Relaxed structures: P63/mmc La(0001) on Imma Zn2SnO4(001) [spinel (100)]

10 cells of La(0001) on 3 of Zn2SnO4(001), with [1-100] along [010]; the film is strained by −4.0% and −4.3% in the plane and +6.5% along its normal. The learned potential PET-MAD placed the film on the substrate, for up to three pairs of terminations. DFT then relaxed up to 6 Å on each side of the interface, with the rest of the substrate held and the rest of the film rigid, and the same atoms of each slab alone.

The interface (La40O144Sn36Zn72), relaxed in r2SCAN+rVV10:
292
Lattice="0 6.236 0 -17.9532 0 0 0 0 50.4" pbc="T T F"
O -16.617 4.676 7.306
O -13.309 4.676 7.302
O -10.633 4.676 7.306
O -7.325 4.676 7.302
O -4.649 4.676 7.306
O -1.34 4.676 7.302
O -16.638 1.557 7.368
O -13.29 1.557 7.367
O -10.653 1.557 7.368
O -7.306 1.557 7.367
O -4.669 1.557 7.368
O -1.321 1.557 7.367
Sn -11.971 3.121 7.515
Sn -5.986 3.121 7.515
Sn -0.002 3.121 7.515
Sn -11.97 6.23 7.514
Sn -5.986 6.23 7.514
Sn -0.002 6.23 7.514
Zn -14.962 4.674 8.483
Zn -8.977 4.674 8.483
Zn -2.993 4.674 8.483
O -11.974 0.104 9.521
O -5.989 0.104 9.521
O -0.005 0.104 9.521
Zn -16.433 1.557 9.514
Zn -13.499 1.558 9.509
Zn -10.449 1.557 9.514
Zn -7.514 1.558 9.509
Zn -4.465 1.557 9.514
Zn -1.53 1.558 9.509
O -11.973 3.012 9.521
O -5.988 3.012 9.521
O -0.004 3.012 9.521
O -14.965 0.082 9.635
O -8.98 0.082 9.635
O -2.996 0.082 9.635
O -14.965 3.032 9.637
O -8.981 3.032 9.637
O -2.996 3.032 9.637
Zn -11.969 4.676 10.547
Zn -5.985 4.676 10.547
Zn 0 4.676 10.547
O -16.352 1.558 11.681
O -13.571 1.558 11.683
O -10.368 1.558 11.681
O -7.586 1.558 11.683
O -4.384 1.558 11.681
O -1.602 1.558 11.683
Sn -14.961 3.117 11.687
Sn -8.976 3.117 11.687
Sn -2.992 3.117 11.687
O -16.351 4.675 11.727
O -13.573 4.677 11.727
O -10.366 4.675 11.727
O -7.588 4.677 11.727
O -4.382 4.675 11.727
O -1.604 4.677 11.727
Sn -14.962 6.235 11.687
Sn -8.977 6.235 11.687
Sn -2.993 6.235 11.687
Zn -11.969 1.559 12.911
Zn -5.984 1.559 12.911
Zn 0 1.559 12.911
O -14.961 3.224 13.727
O -8.977 3.224 13.727
O -2.992 3.224 13.727
O -14.961 6.13 13.727
O -8.977 6.13 13.727
O -2.992 6.13 13.727
Zn -16.457 4.677 13.854
Zn -13.465 4.677 13.854
Zn -10.473 4.677 13.854
Zn -7.481 4.677 13.854
Zn -4.488 4.677 13.854
Zn -1.496 4.677 13.854
O -11.969 3.224 13.98
O -5.984 3.224 13.98
O 0 3.224 13.98
O -11.969 6.13 13.98
O -5.984 6.13 13.98
O 0 6.13 13.98
Zn -14.961 1.559 14.797
Zn -8.977 1.559 14.797
Zn -2.992 1.559 14.797
Sn -11.969 0 16.018
Sn -5.984 0 16.018
Sn 0 0 16.018
O -16.554 1.559 16.024
O -13.368 1.559 16.024
O -10.57 1.559 16.024
O -7.384 1.559 16.024
O -4.585 1.559 16.024
O -1.399 1.559 16.024
Sn -11.969 3.118 16.018
Sn -5.984 3.118 16.018
Sn 0 3.118 16.018
O -16.554 4.677 16.013
O -13.368 4.677 16.013
O -10.57 4.677 16.013
O -7.384 4.677 16.013
O -4.585 4.677 16.013
O -1.399 4.677 16.013
Zn -14.961 4.677 17.24
Zn -8.977 4.677 17.24
Zn -2.992 4.677 17.24
O -11.969 0.106 18.057
O -5.984 0.106 18.057
O 0 0.106 18.057
O -11.969 3.013 18.057
O -5.984 3.013 18.057
O 0 3.013 18.057
Zn -16.457 1.559 18.183
Zn -13.465 1.559 18.183
Zn -10.473 1.559 18.183
Zn -7.481 1.559 18.183
Zn -4.488 1.559 18.183
Zn -1.496 1.559 18.183
O -14.961 0.106 18.31
O -8.977 0.106 18.31
O -2.992 0.106 18.31
O -14.961 3.013 18.31
O -8.977 3.013 18.31
O -2.992 3.013 18.31
Zn -11.969 4.677 19.126
Zn -5.984 4.677 19.126
Zn 0 4.677 19.126
Sn -14.961 0 20.348
Sn -8.977 0 20.348
Sn -2.992 0 20.348
O -16.36 1.559 20.343
O -13.562 1.559 20.343
O -10.376 1.559 20.343
O -7.577 1.559 20.343
O -4.391 1.559 20.343
O -1.593 1.559 20.343
Sn -14.961 3.118 20.348
Sn -8.977 3.118 20.348
Sn -2.992 3.118 20.348
O -16.36 4.677 20.354
O -13.562 4.677 20.354
O -10.376 4.677 20.354
O -7.577 4.677 20.354
O -4.391 4.677 20.354
O -1.593 4.677 20.354
Zn -11.969 1.559 21.57
Zn -5.984 1.559 21.57
Zn 0 1.559 21.57
O -14.961 3.224 22.386
O -8.977 3.224 22.386
O -2.992 3.224 22.386
O -14.961 6.13 22.386
O -8.977 6.13 22.386
O -2.992 6.13 22.386
Zn -16.457 4.677 22.513
Zn -13.465 4.677 22.513
Zn -10.473 4.677 22.513
Zn -7.481 4.677 22.513
Zn -4.488 4.677 22.513
Zn -1.496 4.677 22.513
O -11.969 3.224 22.64
O -5.984 3.224 22.64
O 0 3.224 22.64
O -11.969 6.13 22.64
O -5.984 6.13 22.64
O 0 6.13 22.64
Zn -14.961 1.559 23.456
Zn -8.977 1.559 23.456
Zn -2.992 1.559 23.456
Sn -11.969 0 24.678
Sn -5.984 0 24.678
Sn 0 0 24.678
O -16.554 1.559 24.684
O -13.368 1.559 24.684
O -10.57 1.559 24.684
O -7.384 1.559 24.684
O -4.585 1.559 24.684
O -1.399 1.559 24.684
Sn -11.969 3.118 24.678
Sn -5.984 3.118 24.678
Sn 0 3.118 24.678
O -16.554 4.677 24.672
O -13.368 4.677 24.672
O -10.57 4.677 24.672
O -7.384 4.677 24.672
O -4.585 4.677 24.672
O -1.399 4.677 24.672
Zn -14.961 4.677 25.9
Zn -8.977 4.677 25.9
Zn -2.992 4.677 25.9
O -17.933 0.103 26.723
O -11.963 0.133 26.719
O -6 0.108 26.718
O -11.96 3.017 26.718
O -5.983 3.002 26.719
O -0.006 3.003 26.72
Zn -4.493 1.521 26.826
Zn -1.491 1.513 26.823
Zn -16.454 1.601 26.82
Zn -13.463 1.594 26.85
Zn -10.464 1.588 26.837
Zn -7.482 1.581 26.839
O -14.973 0.129 26.932
O -2.986 2.978 26.913
O -8.985 0.122 26.968
O -2.99 0.084 27.005
O -14.97 3.03 27.031
O -8.972 3.038 27.009
Zn -11.912 4.693 27.726
Zn -17.93 4.667 27.77
Zn -6.02 4.672 27.756
Sn -2.985 3.104 28.91
O -13.545 4.674 28.93
Sn -15.011 6.216 28.926
Sn -8.976 0.018 28.985
O -16.37 1.537 29.041
O -1.594 1.545 29.006
O -13.568 1.557 29.039
O -10.369 1.613 29.033
O -7.575 1.577 29.039
O -4.391 1.551 29.009
Sn -8.96 3.152 29.049
O -7.56 4.695 29.049
O -4.403 4.66 28.97
O -1.584 4.668 28.982
Sn -14.968 3.099 29.089
O -16.372 4.644 29.062
O -10.398 4.712 29.069
Sn -2.997 6.232 29.05
Zn -5.971 1.497 30.263
Zn -0.025 1.517 30.264
Zn -11.95 1.825 30.259
Zn -13.063 5.087 30.789
O -2.993 3.262 30.933
O -14.868 5.967 30.941
Zn -4.601 4.513 30.987
Zn -1.407 4.554 31.041
O -8.892 6.107 31.005
O -14.959 3.115 31.142
O -9.037 3.267 31.103
O -2.997 6.083 31.098
Zn -16.462 4.698 31.319
Zn -10.438 4.78 31.273
Zn -7.409 4.752 31.27
O -11.806 0.194 31.392
O -17.904 3.17 31.381
O -6.062 3.174 31.361
O -5.849 6.097 31.43
O -0.077 6.08 31.357
O -12.075 3.479 31.482
Zn -8.878 1.498 32.08
Zn -2.845 1.709 32.125
Zn -15.337 1.154 32.163
La -13.755 3.393 33.196
La -4.878 6.111 33.535
La -17.568 2.905 33.635
La -6.263 2.928 33.63
La -0.689 6.124 33.585
La -11.827 0.38 33.679
La -9.94 3.309 34.172
La -8.423 6.164 34.643
La -2.908 3.078 34.837
La -15.279 6.221 34.895
La -11.907 4.301 36.792
La -6.335 1.253 37.124
La -2.861 0.964 37.18
La -13.525 1.281 37.215
La -15.416 4.095 37.216
La -0.922 4.382 37.249
La -17.366 1.239 37.259
La -10.158 1.308 37.252
La -8.216 4.259 37.287
La -4.793 4.388 37.25
La -15.401 0.056 40.205
La -11.81 0.056 40.205
La -8.22 0.056 40.205
La -4.629 0.056 40.205
La -1.038 0.056 40.205
La -17.196 3.175 40.205
La -13.606 3.175 40.205
La -10.015 3.175 40.205
La -6.425 3.175 40.205
La -2.834 3.175 40.205
La -15.403 2.131 43.189
La -11.813 2.131 43.189
La -8.222 2.131 43.189
La -4.631 2.131 43.189
La -1.041 2.131 43.189
La -17.199 5.249 43.189
La -13.608 5.249 43.189
La -10.017 5.249 43.189
La -6.427 5.249 43.189
La -2.836 5.249 43.189

The strained slab of P63/mmc La(0001) alone (La40), relaxed in r2SCAN+rVV10:
40
Lattice="0 6.236 0 -17.9532 0 0 0 0 23.04" pbc="T T F"
La -11.607 0.046 7.146
La -6.241 3.13 7.2
La -0.763 6.202 7.223
La -8.044 0.078 7.32
La -17.046 3.109 7.27
La -13.4 3.106 7.32
La -2.668 3.206 7.381
La -4.478 6.221 7.371
La -15.241 0.031 7.471
La -9.892 3.125 7.465
La -2.603 1.058 10.085
La -7.966 4.2 10.124
La -9.853 1.002 10.183
La -17.081 1.118 10.229
La -13.331 1.085 10.198
La -6.25 1.133 10.214
La -15.227 4.123 10.159
La -4.483 4.169 10.212
La -0.826 4.242 10.202
La -11.684 4.281 10.186
La -17.001 3.105 13.274
La -13.411 3.105 13.274
La -9.82 3.105 13.274
La -6.229 3.105 13.274
La -2.639 3.105 13.274
La -15.206 6.223 13.274
La -11.615 6.223 13.274
La -8.025 6.223 13.274
La -4.434 6.223 13.274
La -0.843 6.223 13.274
La -15.208 2.062 16.258
La -11.617 2.062 16.258
La -8.027 2.062 16.258
La -4.436 2.062 16.258
La -0.846 2.062 16.258
La -17.003 5.179 16.258
La -13.413 5.179 16.258
La -9.822 5.179 16.258
La -6.232 5.179 16.258
La -2.641 5.179 16.258
